Relaxed point defects in WCu2Te4 (I-42m)

Each is one defect in a periodic cell, named by the atoms that it adds and removes. Nearby atoms may have rearranged, and its site needn't be the most stable one. Unless it was free, the lattice is the bulk crystal's, which may come from another functional.

One Cu vacancy (Cu17Te36W9), relaxed in r2SCAN+rVV10:
62
Lattice="0 0 11.8663 8.5922 8.5922 -5.9331 -8.5922 8.5922 5.9331" pbc="T T T"
Te 4.3 7.168 -1.573
Cu 2.855 5.742 -0.004
W 5.728 5.732 0.006
W 0 5.756 0
Cu 0 8.601 0
Cu 5.737 8.594 0.003
W 0 11.456 0
Cu 2.873 11.456 0
Cu 0 14.312 0
W 0 17.156 0
Te 1.393 1.466 1.491
Te -1.393 4.262 1.491
Te 4.285 4.296 1.571
Te 1.448 7.189 1.587
Te 7.165 7.167 1.586
Te -1.44 10.023 1.574
Te 4.304 10.025 1.582
Te 1.44 12.889 1.574
Te -1.448 15.724 1.587
Te -1.427 7.153 4.347
Te -1.424 1.427 4.355
Te -4.288 4.295 4.351
Te 1.424 4.301 4.355
Te 4.292 7.152 4.36
Te -4.307 10.025 4.362
Te 1.43 10.026 4.363
Te -1.43 12.887 4.363
W -2.856 2.864 5.933
Cu 0 2.864 5.933
W 2.856 2.864 5.933
Cu -2.855 5.726 5.931
Cu 2.855 5.726 5.936
Cu -5.738 8.578 5.937
W -2.864 8.588 5.927
Cu 0 8.583 5.933
W 2.864 8.588 5.939
Cu 5.738 8.578 5.929
Cu -2.869 11.456 5.933
Cu 2.869 11.456 5.933
Cu 0 14.329 5.933
Te 1.424 1.427 7.512
Te -1.424 4.301 7.512
Te 4.288 4.295 7.515
Te -4.292 7.152 7.506
Te 1.427 7.153 7.519
Te -1.43 10.026 7.504
Te 4.307 10.025 7.504
Te 1.43 12.887 7.504
Te -4.285 4.296 10.295
Te -7.165 7.167 10.28
Te -1.448 7.189 10.28
Te -4.304 10.025 10.284
Te 1.44 10.023 10.293
Te -1.44 12.889 10.293
Te 1.448 15.724 10.28
Te -1.393 1.466 10.376
Te 1.393 4.262 10.376
W -5.728 5.732 11.86
Cu -2.855 5.742 11.87
Cu -5.737 8.594 11.864
Cu -2.873 11.456 11.866
Te -4.3 7.168 13.439
